Relaxed structures: Fd-3m SrPd2(100) on Fm-3m Cu(100)

1 cell of SrPd2(100) on 5 of Cu(100), with [01-1] along [01-3]; the film is strained by +1.9% and +1.9% in the plane and −2.3% along its normal. The learned potential PET-MAD placed the film on the substrate, for up to three pairs of terminations. DFT then relaxed up to 6 Å on each side of the interface, with the rest of the substrate held and the rest of the film rigid, and the same atoms of each slab alone.

The interface (35 Cu, 12 Pd and 6 Sr atoms), relaxed in r2SCAN+rVV10:
53
Lattice="2.5239 5.0479 0 -5.0479 2.5239 0 0 0 36" pbc="T T F"
Cu -2.524 2.523 6.565
Cu 0 2.523 6.565
Cu -2.524 5.047 6.565
Cu 0 5.047 6.565
Cu -2.524 7.57 6.565
Cu -1.263 1.261 8.284
Cu -3.787 3.784 8.284
Cu -1.263 3.784 8.284
Cu 1.261 3.784 8.284
Cu -1.263 6.308 8.284
Cu 0.001 0.001 10.061
Cu -2.523 2.525 10.061
Cu 0.001 2.525 10.061
Cu -2.523 5.049 10.061
Cu 0.001 5.049 10.061
Cu -1.262 1.262 11.815
Cu -3.786 3.786 11.815
Cu -1.262 3.786 11.815
Cu 1.262 3.786 11.815
Cu -1.262 6.31 11.815
Cu -2.528 2.528 13.594
Cu 0.004 2.521 13.594
Cu 0 5.048 13.605
Cu -2.524 5.05 13.588
Cu -2.523 7.57 13.588
Cu -1.259 1.266 15.347
Cu -1.264 3.783 15.347
Cu -3.786 3.787 15.393
Cu 1.275 3.757 15.379
Cu -1.274 6.341 15.378
Cu 0 5.049 17.009
Cu 0.007 2.464 17.142
Cu -2.53 2.586 17.142
Cu 2.477 5.034 17.177
Cu -2.476 5.063 17.175
Pd -1.705 1.182 19.039
Pd -0.809 3.87 19.041
Sr -3.781 3.792 19.779
Pd 1.252 4.362 20.913
Pd -1.242 5.743 20.913
Sr -1.258 2.528 21.844
Pd -4.424 2.548 22.799
Pd -3.137 5.034 22.799
Sr 0.005 5.052 23.72
Pd 0.005 1.897 24.712
Pd -2.517 3.16 24.712
Sr -2.519 6.315 25.63
Pd -1.883 1.28 26.658
Pd -0.632 3.777 26.657
Sr -3.783 3.79 27.472
Pd 1.31 4.403 28.491
Pd -1.303 5.706 28.491
Sr -1.253 2.535 29.546

The strained slab of Fd-3m SrPd2(100) alone (12 Pd and 6 Sr atoms), relaxed in r2SCAN+rVV10:
18
Lattice="2.5239 5.0479 0 -5.0479 2.5239 0 0 0 24" pbc="T T F"
Pd -1.881 1.274 6.812
Pd -0.627 3.784 6.813
Sr -3.78 3.792 7.159
Pd 1.3 4.409 8.592
Pd -1.282 5.701 8.592
Sr -1.256 2.531 9.446
Pd -4.396 2.558 10.434
Pd -3.16 5.03 10.434
Sr 0.007 5.055 11.349
Pd 0.008 1.9 12.35
Pd -2.514 3.163 12.35
Sr -2.517 6.318 13.268
Pd -1.88 1.283 14.296
Pd -0.629 3.78 14.295
Sr -3.78 3.793 15.11
Pd 1.312 4.406 16.128
Pd -1.3 5.709 16.128
Sr -1.25 2.539 17.184

The interface (35 Cu, 12 Pd and 6 Sr atoms), relaxed in r2SCAN+rVV10:
53
Lattice="2.5239 5.0479 0 -5.0479 2.5239 0 0 0 38.4" pbc="T T F"
Cu -2.524 2.523 7.686
Cu 0 2.523 7.686
Cu -2.524 5.047 7.686
Cu 0 5.047 7.686
Cu -2.524 7.57 7.686
Cu -1.263 1.261 9.404
Cu -3.787 3.784 9.404
Cu -1.263 3.784 9.404
Cu 1.261 3.784 9.404
Cu -1.263 6.308 9.404
Cu 0.001 0.001 11.182
Cu -2.523 2.525 11.182
Cu 0.001 2.525 11.182
Cu -2.523 5.049 11.182
Cu 0.001 5.049 11.182
Cu -1.262 1.262 12.936
Cu -3.786 3.786 12.936
Cu -1.262 3.786 12.936
Cu 1.262 3.786 12.936
Cu -1.262 6.31 12.936
Cu 0.002 0.003 14.704
Cu -2.525 2.521 14.721
Cu -0.002 2.533 14.716
Cu -2.53 5.047 14.707
Cu -0.006 5.051 14.712
Cu -1.266 1.242 16.473
Cu -3.784 3.782 16.478
Cu -1.271 3.814 16.491
Cu 1.279 3.81 16.49
Cu -1.294 6.307 16.494
Cu 0.021 2.526 18.137
Cu -2.52 2.513 18.155
Cu -0.048 0.082 18.331
Cu 0.013 5.026 18.273
Cu -2.573 5.053 18.297
Pd -1.236 6.378 20.006
Sr -1.255 3.27 20.702
Pd -4.426 3.261 21.699
Pd -3.178 5.758 21.704
Sr 0.072 5.746 22.671
Pd 0 2.614 23.61
Pd -2.514 3.872 23.581
Sr -2.499 7.019 24.539
Pd -1.893 1.984 25.502
Pd -0.631 4.508 25.502
Sr -3.752 4.491 26.465
Pd 1.227 5.158 27.427
Pd -1.262 6.403 27.402
Sr -1.196 3.217 28.349
Pd -4.449 3.267 29.241
Pd -3.188 5.784 29.239
Sr -0.084 5.814 30.523
Pd -2.473 3.851 30.912

The strained slab of Fd-3m SrPd2(100) alone (12 Pd and 6 Sr atoms), relaxed in r2SCAN+rVV10:
18
Lattice="2.5239 5.0479 0 -5.0479 2.5239 0 0 0 24" pbc="T T F"
Pd -1.232 6.402 6.555
Sr -1.347 3.307 6.984
Pd -4.459 3.288 8.238
Pd -3.201 5.805 8.237
Sr 0.039 5.769 9.14
Pd -0.048 2.656 10.073
Pd -2.536 3.901 10.075
Sr -2.522 7.049 11.038
Pd -1.913 2.011 11.998
Pd -0.651 4.535 11.998
Sr -3.772 4.518 12.96
Pd 1.208 5.185 13.923
Pd -1.282 6.43 13.897
Sr -1.215 3.244 14.844
Pd -4.469 3.294 15.737
Pd -3.208 5.811 15.734
Sr -0.103 5.84 17.018
Pd -2.492 3.878 17.407

The interface (35 Cu, 12 Pd and 6 Sr atoms), relaxed in r2SCAN+rVV10:
53
Lattice="2.5239 5.0479 0 -5.0479 2.5239 0 0 0 35.84" pbc="T T F"
Cu -2.524 2.523 6.729
Cu 0 2.523 6.729
Cu -2.524 5.047 6.729
Cu 0 5.047 6.729
Cu -2.524 7.57 6.729
Cu -1.263 1.261 8.447
Cu -3.787 3.784 8.447
Cu -1.263 3.784 8.447
Cu 1.261 3.784 8.447
Cu -1.263 6.308 8.447
Cu 0.001 0.001 10.225
Cu -2.523 2.525 10.225
Cu 0.001 2.525 10.225
Cu -2.523 5.049 10.225
Cu 0.001 5.049 10.225
Cu -1.262 1.262 11.979
Cu -3.786 3.786 11.979
Cu -1.262 3.786 11.979
Cu 1.262 3.786 11.979
Cu -1.262 6.31 11.979
Cu -2.519 2.525 13.748
Cu 0.017 2.53 13.775
Cu -0.014 5.03 13.762
Cu 2.516 5.048 13.75
Cu -2.528 5.054 13.757
Cu -1.28 1.246 15.462
Cu -3.728 3.75 15.539
Cu -1.305 6.352 15.514
Cu -1.279 3.792 15.559
Cu 1.279 3.783 15.605
Cu -0.054 2.376 17.113
Cu -0.026 5.223 17.162
Cu -4.983 2.518 17.419
Cu -2.491 5.013 17.396
Cu -2.492 2.538 17.534
Sr 0.5 3.764 19.329
Pd -1.392 6.306 19.515
Pd -2.728 3.81 19.764
Sr -0.835 1.294 20.797
Pd -0.838 4.5 21.757
Pd -3.256 5.734 21.785
Sr -3.336 2.583 22.713
Pd -0.175 2.573 23.611
Pd 1.09 5.128 23.621
Sr -2.063 5.111 24.617
Pd -2.038 1.943 25.566
Pd -4.607 3.23 25.563
Sr 0.461 3.85 26.524
Pd -2.699 3.834 27.38
Pd -1.424 6.391 27.381
Sr -0.8 1.324 28.81
Pd -0.782 4.471 29.171
Pd -3.344 5.751 29.171

The strained slab of Fd-3m SrPd2(100) alone (12 Pd and 6 Sr atoms), relaxed in r2SCAN+rVV10:
18
Lattice="2.5239 5.0479 0 -5.0479 2.5239 0 0 0 24" pbc="T T F"
Sr 0.456 3.849 6.813
Pd -2.715 3.814 7.871
Pd -1.418 6.405 7.87
Sr -0.805 1.325 8.899
Pd -0.79 4.472 9.694
Pd -3.342 5.749 9.694
Sr -3.329 2.587 10.743
Pd -0.172 2.59 11.639
Pd 1.087 5.108 11.639
Sr -2.068 5.111 12.623
Pd -2.042 1.944 13.572
Pd -4.612 3.23 13.57
Sr 0.457 3.85 14.53
Pd -2.703 3.834 15.387
Pd -1.428 6.391 15.387
Sr -0.804 1.324 16.816
Pd -0.786 4.472 17.178
Pd -3.348 5.751 17.177
